Relaxed structures from a DFT study of interstitial B in In4AsP3 (P-43m)

They can include metastable forms and reference structures, such as a clean host or a free molecule. Learned potentials proposed many of the starting structures, and made any amorphous part.

A periodic cell (As12BIn48P36, charge +1), relaxed in r2SCAN+rVV10:
97
Lattice="5.9341 11.8683 5.9341 5.9341 5.9341 -11.8683 -5.9341 11.8683 -5.9341" pbc="T T T"
P 0.019 14.869 -14.87
In 1.481 16.056 -13.163
As 0.021 17.816 -11.93
P 2.961 20.736 -11.932
P 2.985 14.669 -11.696
In 4.378 10.412 -10.437
In -1.458 16.261 -10.397
In 1.526 19.289 -10.378
In 4.416 22.227 -10.412
In 4.444 16.262 -10.313
In 1.45 13.274 -10.218
P 6.054 8.849 -9.291
P 5.97 14.821 -8.863
P 2.959 17.783 -8.9
P 0.023 20.75 -8.919
P 5.917 20.775 -8.93
P 2.977 23.725 -8.933
P 2.986 11.815 -8.836
P -0.06 14.808 -8.816
In 4.537 7.458 -7.633
In 7.457 10.294 -7.606
In 4.42 19.311 -7.454
In 1.512 22.23 -7.463
In 7.394 22.278 -7.484
In 4.414 25.265 -7.494
In 1.495 10.327 -7.419
In 4.463 13.348 -7.419
In -1.668 13.396 -7.361
In 1.5 16.286 -7.419
In 7.475 16.308 -7.428
P 3.08 8.873 -6.027
As 6.018 11.804 -5.998
As 5.934 17.808 -5.955
P 8.849 20.819 -5.986
P -2.971 8.932 -5.948
As -0.039 11.88 -5.937
P 2.978 14.812 -5.941
P 9 14.917 -5.919
As -0.035 17.743 -5.881
P 2.938 20.751 -5.943
As 5.906 23.771 -5.949
P -3.33 14.788 -5.849
B -4.758 13.838 -4.798
In 1.679 7.339 -4.516
In -1.267 10.114 -4.476
In 4.475 10.35 -4.463
In 7.504 13.383 -4.489
In 4.434 16.291 -4.451
In 7.42 19.346 -4.467
In 4.401 22.236 -4.463
In 1.518 13.351 -4.437
In -1.641 16.229 -4.443
In 10.465 16.459 -4.449
In 1.476 19.318 -4.394
In -3.546 12.533 -3.591
P 3.06 5.884 -2.976
P 0.204 8.732 -2.975
P 2.996 11.849 -3.002
P -0.038 14.798 -3.004
P 5.956 14.814 -3.025
P 2.963 17.788 -2.987
P 8.889 17.838 -3.016
P 5.917 20.795 -2.993
P 2.952 23.775 -3.01
P 0.046 20.85 -2.898
P -2.236 11.109 -2.26
In 1.457 4.482 -1.588
In 1.483 16.289 -1.55
In 7.439 16.3 -1.565
In 4.406 19.328 -1.554
In -1.494 7.44 -1.521
In 4.477 7.419 -1.501
In 1.586 10.326 -1.517
In 4.442 13.378 -1.542
In -1.478 19.348 -1.508
In 1.519 22.391 -1.437
In -1.256 13.376 -1.283
As 5.952 17.835 -0.064
As 0.013 5.97 -0.014
P 3.035 8.887 0.011
As 5.941 11.876 -0.029
P 2.964 14.84 -0.047
P 8.908 14.86 -0.046
As 0.007 17.804 -0.024
As 0.139 0.384 0.103
As 0.182 11.789 0.152
In 4.416 16.344 1.426
In 1.526 7.464 1.498
In 4.47 10.375 1.514
In 7.433 13.411 1.456
In 1.513 19.317 1.483
In 1.614 13.406 1.587
P 5.911 14.886 2.884
P 2.97 17.824 2.939
P 2.992 5.975 2.961
P 3.044 11.869 3.016
In 4.432 13.47 4.401

A periodic cell (As12BIn48P36, charge -1), relaxed in r2SCAN+rVV10:
97
Lattice="5.9341 11.8683 5.9341 5.9341 5.9341 -11.8683 -5.9341 11.8683 -5.9341" pbc="T T T"
In 1.452 19.344 -16.297
P -0.075 14.892 -14.769
P 2.983 23.729 -14.8
P 2.95 11.759 -14.701
P 2.875 17.97 -14.677
In 1.481 16.311 -13.321
In 4.441 19.395 -13.276
P 2.963 14.836 -11.853
P 3.021 8.825 -11.836
As 5.916 11.864 -11.828
As -0.023 17.819 -11.809
As 5.957 17.828 -11.83
P 2.978 20.828 -11.776
In 1.481 13.373 -10.359
In 4.434 16.298 -10.357
In 4.4 10.351 -10.332
In 7.452 13.358 -10.339
In -1.544 16.304 -10.317
In 1.505 19.323 -10.321
In 7.465 19.332 -10.324
In 4.482 22.284 -10.317
In 7.372 25.208 -10.12
P 2.975 5.909 -8.865
P 5.916 8.918 -8.86
P 2.909 11.839 -8.893
P -0.028 14.819 -8.885
P 5.934 14.823 -8.897
P 2.962 17.787 -8.884
P 5.937 20.762 -8.86
P 2.972 23.747 -8.875
In 4.418 13.324 -7.481
In 7.456 16.287 -7.451
In 4.409 7.442 -7.411
In 1.445 10.326 -7.412
In 7.453 10.358 -7.41
In -1.537 13.35 -7.423
In 1.494 16.269 -7.44
In 4.421 19.293 -7.422
In 1.508 22.228 -7.421
In 4.385 25.268 -7.394
In 7.451 22.138 -7.336
P 2.943 14.75 -5.984
As -0.035 17.785 -5.967
P 2.941 2.99 -5.905
P 2.942 8.904 -5.912
As -0.082 11.818 -5.872
As 5.932 11.869 -5.925
P -2.982 14.84 -5.921
P 8.912 14.831 -5.932
As 5.948 17.777 -5.937
P 2.964 20.76 -5.92
As 5.923 23.734 -5.943
P -2.26 8.321 -4.857
In 4.448 16.174 -4.52
In 1.47 19.282 -4.451
In 1.404 7.467 -4.445
In 4.412 10.366 -4.417
In 1.476 13.344 -4.425
In 7.456 13.371 -4.421
In -1.513 16.29 -4.416
In 10.357 16.334 -4.446
In 7.487 19.259 -4.424
In 4.42 22.251 -4.42
In -1.492 10.538 -4.052
P 2.933 17.64 -3.149
P 5.987 20.761 -3.06
P -0.005 2.993 -2.98
P 2.9 5.955 -2.976
P 5.965 14.833 -2.967
P 0.034 20.769 -2.955
P 2.942 23.739 -2.967
P 5.918 8.912 -2.944
P 2.979 11.888 -2.943
P -0.001 14.838 -2.948
P 0.127 8.954 -2.805
In 4.303 19.296 -1.821
In 1.485 4.434 -1.489
In -1.499 7.449 -1.509
In 4.387 7.433 -1.522
In 4.449 13.397 -1.505
In 1.539 16.293 -1.508
In 7.401 16.328 -1.454
In -1.472 19.325 -1.502
In 1.617 10.388 -1.389
In 1.633 22.124 -1.446
B 3.026 20.634 -0.569
As 5.833 17.889 -0.094
As 5.938 11.878 0.011
P 2.984 14.842 0.015
As 0.067 17.847 0.023
As 0.054 23.702 -0.027
P 3.027 8.886 0.079
In 7.44 13.388 1.528
In 4.428 16.363 1.496
In 4.479 10.357 1.55
P 2.992 11.866 2.976
In 4.483 13.359 4.421

A periodic cell (As12BIn48P36, atomic moments summing to 0.5 μB), relaxed in r2SCAN+rVV10:
97
Lattice="5.9341 11.8683 5.9341 5.9341 5.9341 -11.8683 -5.9341 11.8683 -5.9341" pbc="T T T"
As 0.012 17.795 -17.76
In 1.525 19.298 -16.259
P 0.014 14.826 -14.807
P 2.988 17.795 -14.797
P 2.981 23.745 -14.818
P 2.936 11.951 -14.742
In 4.44 19.334 -13.358
In 4.444 13.429 -13.307
In 1.522 16.287 -13.35
P -2.966 14.835 -11.857
As 0.005 17.799 -11.862
P 2.967 20.772 -11.856
P 2.978 8.901 -11.845
As 0.002 11.873 -11.834
As 5.959 11.887 -11.839
P 2.975 14.859 -11.807
In -1.51 16.301 -10.353
In 1.508 19.308 -10.351
In 4.439 22.249 -10.386
In 4.444 10.369 -10.35
In 1.511 13.375 -10.329
In 7.454 13.395 -10.325
In 4.448 16.318 -10.324
In 7.309 19.146 -10.071
P 5.943 8.9 -8.89
P 2.97 11.855 -8.884
P -0.01 14.836 -8.89
P 5.936 14.832 -8.863
P 2.965 17.81 -8.88
P 0.017 20.776 -8.894
P 2.993 23.715 -8.879
P 8.913 17.681 -8.75
P 5.884 20.81 -8.837
In 4.435 7.424 -7.45
In -1.523 13.365 -7.45
In 1.508 10.342 -7.436
In 7.449 10.367 -7.437
In 4.417 13.369 -7.422
In 1.497 16.293 -7.432
In 4.391 19.32 -7.402
In 10.382 19.308 -7.406
In 1.5 22.248 -7.414
In 7.447 22.232 -7.396
In 4.432 25.238 -7.421
In 7.455 16.19 -7.329
As -0.017 11.851 -5.955
P -2.967 8.91 -5.922
P 2.967 8.867 -5.949
As 5.941 11.863 -5.928
P -2.919 14.81 -5.874
P 2.961 14.837 -5.923
P 8.961 14.767 -5.882
As 0 17.814 -5.929
As 5.942 17.806 -5.945
P 2.958 20.795 -5.915
In 4.44 10.314 -4.461
In 1.504 7.439 -4.419
In -1.504 10.365 -4.412
In 7.48 13.331 -4.413
In 1.477 13.365 -4.45
In -1.498 16.312 -4.412
In 4.426 16.323 -4.44
In 10.372 16.284 -4.393
In 1.493 19.346 -4.435
In 7.436 19.304 -4.421
In 4.424 22.232 -4.399
P 2.937 11.8 -3.051
P 2.976 5.945 -2.951
P -0.02 14.831 -2.995
P 5.99 14.862 -3.036
P 2.963 17.849 -3.013
P 8.894 17.795 -2.96
P -0.001 20.796 -2.97
P 5.931 20.755 -2.954
P 2.939 23.743 -2.977
P 0.005 8.907 -2.949
P 0.13 2.98 -2.819
In 4.394 13.393 -1.717
In 1.554 16.267 -1.605
In 4.44 7.457 -1.507
In 1.532 10.356 -1.493
In 7.442 16.283 -1.496
In -1.455 19.295 -1.504
In 4.401 19.309 -1.501
In 1.504 22.238 -1.496
In 1.61 4.447 -1.4
B 2.94 14.855 -0.609
As 5.884 11.925 -0.067
P 2.98 8.903 0.017
As 0.025 11.883 0.016
As 0.063 17.762 -0.032
As 5.916 17.794 0.01
P 3.536 14.301 0.97
In 4.432 10.403 1.497
In 7.402 13.385 1.491
In 1.496 19.317 1.496
In 4.594 16.469 1.813

A periodic cell (As12BIn48P36, charge +2, atomic moments summing to 0.6 μB), relaxed in r2SCAN+rVV10:
97
Lattice="5.9341 11.8683 5.9341 5.9341 5.9341 -11.8683 -5.9341 11.8683 -5.9341" pbc="T T T"
In 1.519 19.308 -16.253
P 2.967 17.805 -14.797
P 2.97 23.745 -14.813
In 4.436 13.34 -13.364
In 1.493 16.29 -13.369
In 4.434 19.318 -13.357
In 4.424 25.25 -13.358
As 0.131 11.998 -12.082
P 2.97 8.925 -11.872
As 5.947 11.857 -11.851
P -2.941 14.833 -11.867
P 2.936 14.784 -11.891
As -0.034 17.785 -11.889
P 2.955 20.764 -11.867
As 5.932 23.742 -11.856
In 4.42 16.242 -10.418
In 1.479 19.294 -10.402
In 4.415 22.224 -10.382
In 4.443 10.36 -10.348
In 1.506 13.377 -10.306
In 7.446 13.374 -10.34
In -1.509 16.304 -10.34
In 7.411 25.207 -10.3
P 2.919 17.722 -8.992
P 5.909 26.772 -8.951
P 5.933 8.901 -8.887
P 2.969 11.858 -8.89
P -0.018 14.826 -8.878
P 5.923 14.841 -8.905
P 8.894 17.807 -8.901
P 5.932 20.754 -8.938
P 2.951 23.738 -8.933
P -0.18 9.101 -8.724
P -2.746 11.692 -8.698
In 4.419 19.198 -7.608
In 1.401 22.231 -7.588
In 7.516 22.189 -7.552
In 4.389 25.321 -7.55
In 4.415 7.441 -7.457
In 7.442 10.363 -7.436
In 4.429 13.39 -7.435
In 1.51 16.288 -7.424
In 7.427 16.308 -7.448
In 1.57 10.461 -7.301
In -1.402 13.446 -7.259
P 2.79 20.585 -6.194
As 0.054 5.924 -5.923
P 2.963 8.872 -5.924
As 5.925 11.869 -5.946
P 2.969 14.835 -5.916
P -2.978 14.857 -5.881
P 8.887 14.857 -5.945
As 0.002 17.798 -5.924
As 5.878 17.816 -5.95
P -2.969 8.881 -5.81
As 0.041 11.888 -5.789
In 4.385 22.19 -5.293
In 4.403 10.376 -4.453
In 7.43 13.383 -4.458
In 10.309 16.363 -4.463
In 7.363 19.374 -4.499
In 1.514 7.444 -4.385
In -1.495 16.315 -4.391
In 4.428 16.285 -4.41
In 1.489 19.283 -4.383
In -1.492 10.357 -4.339
In 1.56 13.418 -4.327
P 0.088 2.89 -2.97
P 5.864 8.858 -3.035
P 5.945 14.826 -2.967
P 8.822 17.878 -2.992
B 4.467 22.26 -2.995
P 2.969 5.924 -2.944
P 0.018 8.885 -2.921
P 3.005 11.86 -2.925
P 0.006 14.86 -2.926
P 2.983 17.807 -2.948
P 0.015 20.776 -2.948
In 1.514 4.42 -1.494
In 4.419 7.436 -1.485
In 1.529 10.358 -1.483
In 4.468 13.369 -1.481
In 1.518 16.304 -1.473
In 7.448 16.288 -1.528
In 4.34 19.248 -1.363
In 1.466 22.126 -1.364
As 0.008 0.044 0.003
P 2.975 8.893 0.025
As 5.964 11.814 0.018
As -0.005 11.853 -0.007
P 2.99 14.82 0
In 4.419 10.351 1.532
In 7.526 13.297 1.467
In 1.511 13.358 1.479
In 4.503 16.232 1.483
P 3.042 17.769 2.919
In 4.425 13.372 4.409

A periodic cell (As6BIn24P18, charge +3), relaxed in r2SCAN+rVV10:
49
Lattice="-5.9341 -5.9341 5.9341 -5.9341 5.9341 5.9341 -5.9341 0 -11.8683" pbc="T T T"
In -7.5 1.462 -7.437
As -5.937 0.015 -5.951
P -8.948 2.926 -5.972
As -11.875 -0.071 -5.923
P -8.703 -3.278 -5.734
In -10.34 1.436 -4.479
In -10.689 -4.355 -4.369
In -7.359 -1.508 -4.335
P -11.789 3.016 -3.103
P -2.931 -0.015 -2.978
P -12.01 -2.863 -2.859
P -5.824 -2.875 -2.89
P -8.911 0.004 -2.947
P -5.859 2.886 -2.917
In -13.349 1.527 -1.823
In -7.383 -4.307 -1.514
In -16.301 -1.468 -1.489
In -10.359 -1.501 -1.502
In -7.389 1.448 -1.486
In -4.327 -1.451 -1.439
In -10.452 4.293 -1.398
P -8.942 -2.952 0.011
As -5.908 -0.026 0.038
As -0.065 0.014 -0.036
P -8.842 2.946 -0.018
As -12.125 0.175 0.152
B -13.849 1.088 1.046
In -10.322 -4.477 1.517
In -13.331 -1.805 1.513
In -7.449 -1.505 1.501
In -4.445 1.512 1.528
In -7.414 4.411 1.529
In -10.33 1.58 1.572
P -14.62 0.228 2.614
P -5.955 -3.019 2.924
P -8.897 -0.001 2.95
P -2.952 -0.045 2.952
P -5.905 2.979 2.994
In -4.548 -1.464 4.285
In -7.484 -4.401 4.4
In -10.354 -1.472 4.428
In -7.409 1.485 4.397
P -8.943 -2.987 5.92
As -11.936 -0.016 5.884
P -8.877 2.91 5.92
In -7.534 -1.518 7.405
In -10.416 1.495 7.352
In -7.479 4.418 7.375
P -8.975 -0.003 8.833

A periodic cell (As6BIn24P18, charge +3), relaxed in r2SCAN+rVV10:
49
Lattice="-5.9341 -5.9341 5.9341 -5.9341 5.9341 5.9341 -5.9341 0 -11.8683" pbc="T T T"
As -5.92 -0.022 -11.767
In -7.436 1.501 -7.47
P -8.917 -3.016 -5.983
As -5.947 -0.093 -6.011
P -8.903 2.89 -5.928
In -7.482 -1.552 -4.501
In -10.326 -4.416 -4.402
In -13.341 -1.538 -4.421
In -10.403 1.477 -4.441
P -8.938 -0.077 -3.057
P -11.858 -2.994 -2.969
P -14.824 -0.076 -2.961
P -11.932 2.91 -3.014
P -5.92 2.911 -3.005
P -2.74 -0.278 -2.9
In -7.467 1.4 -1.665
In -10.41 4.396 -1.659
In -10.361 -1.525 -1.532
In -13.38 1.456 -1.514
In -4.51 -1.667 -1.436
In -16.212 -1.445 -1.371
P -9.029 2.799 -0.215
P -8.826 -2.985 -0.064
As -5.973 -0.009 -0.055
As -11.866 -0.045 -0.026
In -7.444 4.355 0.795
In -10.515 -4.296 1.226
In -4.271 1.349 1.315
In -13.374 -1.542 1.456
In -7.412 -1.546 1.488
In -1.557 -1.54 1.52
In -10.397 1.46 1.487
P -5.941 -2.998 2.95
P -14.815 -0.044 2.922
P -8.874 -0.011 2.881
P -11.876 2.964 2.885
P -3 -0.013 2.993
P -6.147 3.122 3.058
B -7.385 4.419 3.283
In -10.3 -1.551 4.292
In -13.367 1.491 4.313
In -4.451 -1.549 4.423
In -7.312 -4.41 4.519
In -7.586 1.407 4.53
As -11.731 0.061 5.767
P -8.89 -2.949 5.89
As -5.944 -0.03 5.908
P -8.971 2.903 6.017
In -10.37 1.427 7.538

A periodic cell (As12BIn48P36, charge +3), relaxed in r2SCAN+rVV10:
97
Lattice="5.9341 11.8683 5.9341 5.9341 5.9341 -11.8683 -5.9341 11.8683 -5.9341" pbc="T T T"
P -0.007 14.876 -14.856
P 2.976 17.794 -14.819
In 1.514 16.291 -13.373
In 4.411 25.226 -13.383
As 0.119 11.973 -12.022
P 3 8.942 -11.902
P 2.968 14.805 -11.889
P -2.914 14.859 -11.903
As -0.005 17.785 -11.883
P 2.965 20.758 -11.882
In 4.474 10.362 -10.355
In 4.444 16.27 -10.41
In 1.505 19.299 -10.397
In 4.427 22.219 -10.407
In 1.548 13.391 -10.327
In -1.495 16.32 -10.347
In 7.396 25.192 -10.306
P 2.949 17.746 -8.972
P 2.996 5.945 -8.91
P 5.958 8.894 -8.908
P 3.001 11.866 -8.912
P 0.015 14.84 -8.914
P 5.936 14.835 -8.92
P 8.882 17.808 -8.912
P 5.936 20.761 -8.944
P 2.97 23.726 -8.946
P -0.207 9.101 -8.787
P -2.727 11.629 -8.795
B -1.444 10.39 -8.562
In 4.423 19.249 -7.582
In 1.459 22.224 -7.577
In 7.437 16.287 -7.464
In 7.485 22.199 -7.548
In 4.407 25.272 -7.545
In 4.462 7.456 -7.45
In 7.456 10.361 -7.448
In 4.455 13.389 -7.44
In 1.53 16.294 -7.436
In 1.613 10.487 -7.322
In -1.363 13.454 -7.323
P 2.834 20.625 -6.11
As 0.049 5.941 -5.954
As -5.905 11.899 -5.964
As 5.943 11.86 -5.952
P 8.894 14.84 -5.956
As -0.008 17.78 -5.953
As 5.875 17.802 -5.959
P 2.973 8.872 -5.941
P -2.972 14.818 -5.934
P 2.981 14.829 -5.933
P -2.989 8.86 -5.827
As 0.043 11.883 -5.822
In 4.414 22.197 -5.097
In 7.615 19.146 -4.652
In 4.426 10.374 -4.454
In 7.441 13.374 -4.461
In 10.377 16.295 -4.49
In 1.512 7.451 -4.408
In -1.502 10.349 -4.373
In -4.403 13.361 -4.407
In 1.559 13.419 -4.357
In -1.5 16.291 -4.425
In 4.432 16.266 -4.412
In 1.468 19.258 -4.411
P 0.015 2.981 -2.963
P -2.914 5.917 -2.991
P 2.972 5.936 -2.97
P 5.898 8.865 -3.024
P 2.994 11.853 -2.955
P 0 14.845 -2.955
P 5.952 14.815 -2.974
P -2.965 17.793 -2.98
P 2.964 17.783 -2.979
P -0.009 20.749 -2.984
P 0.015 8.889 -2.949
In 7.441 16.298 -1.557
In 1.541 4.438 -1.506
In -1.486 7.424 -1.505
In 4.428 7.44 -1.506
In 1.523 10.361 -1.504
In -1.498 13.377 -1.506
In 4.441 13.367 -1.517
In 1.499 16.29 -1.499
In 4.294 19.217 -1.391
In 1.435 22.076 -1.402
As 0.024 5.921 -0.002
P 2.976 8.895 -0.002
As 5.937 11.788 -0.015
As 0.008 11.86 -0.021
P 2.985 14.823 -0.023
As 0 17.805 -0.011
In 7.264 13.557 1.268
In 1.521 7.44 1.504
In 4.394 10.345 1.526
In 1.509 13.368 1.466
In 4.437 16.295 1.453
In 4.429 13.352 4.382

A periodic cell (As6BIn24P18, charge +1), relaxed in r2SCAN+rVV10:
49
Lattice="-5.9341 -5.9341 5.9341 -5.9341 5.9341 5.9341 -5.9341 0 -11.8683" pbc="T T T"
In -7.619 1.364 -7.285
P -8.883 -2.963 -5.946
As -11.848 0.007 -5.94
As -5.905 -0.005 -5.93
P -9.005 2.953 -5.843
In -10.268 -4.507 -4.469
In -7.437 -1.509 -4.429
In -10.441 1.517 -4.347
B -11.576 -3.234 -3.186
P -8.887 0.023 -2.98
P -2.967 0.009 -2.965
P -5.928 2.956 -2.966
P -5.938 -2.923 -2.937
P -11.902 2.995 -2.932
P -12.6 -2.216 -2.225
In -7.416 -4.43 -1.517
In -4.419 -1.477 -1.487
In -13.384 1.515 -1.504
In -7.436 1.532 -1.49
In -10.338 4.42 -1.514
In -10.186 -1.352 -1.34
P -8.876 -2.992 0.021
As -5.943 0.011 0.005
P -8.9 2.982 0.011
As -11.859 0.075 0.075
In -10.362 -4.42 1.528
In -13.359 -1.53 1.509
In -7.454 -1.469 1.522
In -1.507 -1.502 1.507
In -4.468 1.527 1.519
In -7.444 4.445 1.509
In -10.36 1.576 1.56
P -3.006 -0.009 2.947
P -5.978 -2.94 2.975
P -14.786 -0.037 2.972
P -8.917 0.02 2.98
P -5.955 2.972 2.972
In -7.443 -4.429 4.428
In -10.379 -1.492 4.414
In -4.438 -1.535 4.424
In -7.454 1.522 4.431
In -4.457 4.422 4.426
P -8.934 -2.985 5.922
As -11.87 0.008 5.935
P -8.907 2.984 5.942
As -5.936 5.928 5.931
In -7.636 -1.332 7.29
In -10.424 1.577 7.431
P -9.005 0.089 8.902

A periodic cell (As12BIn48P36, charge +1), relaxed in r2SCAN+rVV10:
97
Lattice="5.9341 11.8683 5.9341 5.9341 5.9341 -11.8683 -5.9341 11.8683 -5.9341" pbc="T T T"
In 4.397 13.367 -13.356
In 1.517 16.279 -13.408
P 2.95 14.841 -11.861
As 0.031 17.784 -11.864
As 5.935 17.799 -11.852
P 2.985 20.726 -11.854
As 5.928 23.728 -11.867
In 4.223 10.542 -10.513
In 1.431 13.442 -10.376
In -1.534 16.307 -10.36
In 4.418 16.294 -10.361
In 7.44 19.306 -10.351
In 7.437 25.235 -10.362
In 7.427 13.395 -10.346
In 1.492 19.313 -10.329
In 4.434 22.226 -10.349
B 6.26 8.604 -9.159
P 2.864 11.952 -8.896
P 5.925 14.842 -8.89
P -0.03 14.875 -8.897
P 2.961 17.795 -8.898
P 8.901 17.799 -8.894
P 5.923 20.755 -8.895
P 2.963 23.73 -8.898
P 8.892 23.729 -8.896
P 5.926 26.687 -8.899
P 5.222 9.608 -8.2
In -1.487 13.353 -7.472
In 7.421 22.225 -7.455
In 1.478 10.353 -7.437
In 4.419 13.384 -7.44
In 1.504 16.296 -7.433
In 7.445 16.296 -7.434
In 4.416 19.301 -7.435
In 1.505 22.229 -7.431
In 4.417 25.233 -7.435
In 4.237 7.293 -7.261
In 7.597 10.529 -7.261
P -2.921 14.812 -5.969
As -0.014 5.933 -5.915
As -0.005 11.863 -5.929
P 2.96 14.832 -5.93
P 8.904 14.836 -5.928
As -0.004 17.797 -5.929
As 5.926 17.794 -5.936
P 8.874 20.733 -5.949
P 2.961 20.76 -5.934
As 5.93 23.732 -5.936
P 2.867 8.893 -5.841
As 5.926 11.943 -5.843
In -4.302 13.274 -4.505
In -1.482 10.315 -4.441
In 4.417 10.348 -4.404
In 1.508 13.365 -4.427
In 7.454 13.437 -4.359
In -1.49 16.265 -4.438
In 4.416 16.296 -4.425
In 10.385 16.288 -4.437
In 1.505 19.3 -4.429
In 7.402 19.31 -4.416
In 4.417 22.225 -4.438
In 1.435 7.417 -4.343
P -2.912 11.813 -2.975
P 2.958 11.862 -2.958
P 0.009 14.826 -2.964
P -2.948 17.808 -2.995
P 2.957 17.795 -2.967
P 8.877 17.781 -2.991
P -0.003 20.759 -2.979
P 5.912 20.766 -2.96
P 2.966 23.726 -2.975
P 2.953 5.928 -2.947
P -0.027 8.897 -2.912
P 5.924 8.898 -2.949
P 5.91 14.859 -2.933
In 1.515 4.381 -1.513
In 4.42 7.429 -1.494
In 1.506 10.361 -1.488
In -1.485 13.349 -1.524
In 4.417 13.366 -1.495
In 1.507 16.29 -1.501
In 7.422 16.294 -1.481
In -1.495 19.317 -1.502
In 4.415 19.29 -1.503
In 1.515 22.202 -1.528
As 0.031 5.932 -0.012
P 2.964 8.893 0.009
As 5.927 11.862 0.005
P 2.957 14.825 0.005
P 8.896 14.834 0.002
P 2.965 20.752 -0.004
As 0.019 23.708 -0.026
In 4.422 10.358 1.511
In 7.439 13.366 1.505
In 4.41 16.286 1.508
P 5.928 14.827 2.957
In 4.446 13.36 4.42

A periodic cell (As6BIn24P18, charge +1), relaxed in r2SCAN+rVV10:
49
Lattice="-5.9341 -5.9341 5.9341 -5.9341 5.9341 5.9341 -5.9341 0 -11.8683" pbc="T T T"
As -5.957 -0.008 -11.705
In -7.424 1.487 -7.454
In -10.301 4.458 -7.191
P -8.916 -3.01 -6.008
As -5.85 -0.041 -6.008
P -8.854 2.875 -5.863
In -7.41 -1.564 -4.585
In -4.175 1.281 -4.461
In -10.312 -4.41 -4.395
In -13.385 -1.516 -4.369
In -10.394 1.445 -4.431
P -8.903 -0.153 -3.1
P -11.998 2.926 -3.093
P -11.85 -2.979 -2.952
P -14.874 -0.079 -2.889
P -2.691 -0.166 -2.728
In -7.354 1.319 -1.772
In -10.473 4.438 -1.777
In -10.324 -1.553 -1.493
In -13.373 1.462 -1.529
In -4.452 -1.567 -1.41
P -9.14 2.652 -0.531
P -8.815 -3.035 -0.039
As -11.856 -0.046 -0.024
As -5.935 0.048 0.008
In -7.611 4.197 0.53
In -10.328 1.483 1.434
In -13.261 -1.617 1.491
In -7.399 -1.546 1.467
In -1.692 -1.496 1.509
In -4.628 1.694 1.605
B -7.446 4.402 2.695
P -11.68 -3.123 2.863
P -14.743 -0.041 2.888
P -8.825 0.028 2.888
P -11.783 3.022 2.855
P -6.004 -3.013 3.019
P -3.09 0.091 2.967
P -6.106 3.213 3.266
In -10.26 -1.543 4.29
In -13.309 1.56 4.271
In -4.452 -1.521 4.399
In -7.553 1.483 4.563
In -7.419 -4.369 4.661
As -11.802 0.003 5.713
As -5.969 -0.05 5.93
P -8.98 -2.913 6.017
P -9.065 2.86 6.058
In -10.498 1.346 7.572

A periodic cell (As12BIn48P36, charge +1), relaxed in r2SCAN+rVV10:
97
Lattice="5.9341 11.8683 5.9341 5.9341 5.9341 -11.8683 -5.9341 11.8683 -5.9341" pbc="T T T"
In 1.492 19.332 -16.23
P -0.046 14.937 -14.882
P 2.944 17.823 -14.773
In 4.411 13.345 -13.36
In 4.432 19.339 -13.355
In 1.474 16.295 -13.346
As 5.931 5.999 -11.858
P 2.883 14.747 -11.877
As -0.055 17.793 -11.867
As 5.917 17.789 -11.875
P 2.948 20.783 -11.863
P 2.936 8.935 -11.839
As 5.921 11.874 -11.827
P -2.968 14.825 -11.841
In 4.401 16.206 -10.451
In 1.474 19.305 -10.398
In 4.426 22.242 -10.389
In 4.407 10.381 -10.323
In 1.418 13.32 -10.304
In 7.442 13.396 -10.338
In -1.533 16.299 -10.326
In 7.4 25.229 -10.281
P 2.918 17.695 -9.03
P 5.956 20.762 -8.969
P 2.955 23.771 -8.959
P 5.913 8.924 -8.86
P 2.941 11.877 -8.854
P 8.907 11.92 -8.857
P -0.044 14.825 -8.852
P 5.928 14.871 -8.899
P -0.177 9.197 -8.636
P -2.707 11.756 -8.601
In 4.464 19.152 -7.68
In 1.374 22.267 -7.645
In 7.44 16.354 -7.45
In 7.52 22.204 -7.548
In 4.384 25.348 -7.539
In 4.393 7.455 -7.437
In 7.436 10.396 -7.427
In 4.418 13.424 -7.439
In 1.501 16.295 -7.435
In 10.344 19.348 -7.436
In 1.55 10.477 -7.244
In -1.442 13.482 -7.197
P 2.732 20.504 -6.388
As 5.996 23.813 -6.172
P 8.907 14.895 -5.957
As 0.035 5.951 -5.931
P 2.961 8.888 -5.891
As 5.917 11.904 -5.944
P 2.971 14.869 -5.906
As -0.011 17.803 -5.931
As 5.919 17.87 -5.938
P -2.991 8.9 -5.792
P -3.006 14.907 -5.83
As 0.034 11.931 -5.741
In 4.266 22.093 -5.38
In 4.391 10.407 -4.457
In 7.443 13.425 -4.478
In 1.513 19.319 -4.454
In 1.491 7.456 -4.377
In 4.447 16.335 -4.428
In -1.505 16.352 -4.37
In 10.288 16.419 -4.444
In 7.248 19.517 -4.381
In 1.688 25.089 -4.352
In -1.517 10.383 -4.331
In 1.566 13.454 -4.307
B 4.41 22.274 -3.223
P 5.834 8.871 -3.056
P 0.091 2.887 -2.97
P 5.961 14.867 -2.978
P 2.997 17.864 -2.968
P 8.787 17.927 -2.99
P 0.056 20.813 -2.973
P 2.942 5.93 -2.934
P -0.006 8.903 -2.911
P 3.015 11.889 -2.91
P 0.009 14.898 -2.91
In 1.48 4.433 -1.476
In 4.404 7.447 -1.492
In 1.523 10.378 -1.493
In 4.508 13.394 -1.485
In 7.461 16.314 -1.507
In 1.545 16.35 -1.488
In -1.474 19.366 -1.504
In 4.351 19.32 -1.373
In 1.491 22.184 -1.371
P 2.974 8.915 0.025
As 6.013 11.854 0.021
P 3.007 14.843 -0.022
As 0.01 17.833 0.007
In 1.531 13.369 1.447
In 4.445 10.382 1.503
In 4.52 16.236 1.483
P 3.046 17.768 2.91
P 2.982 11.898 2.954
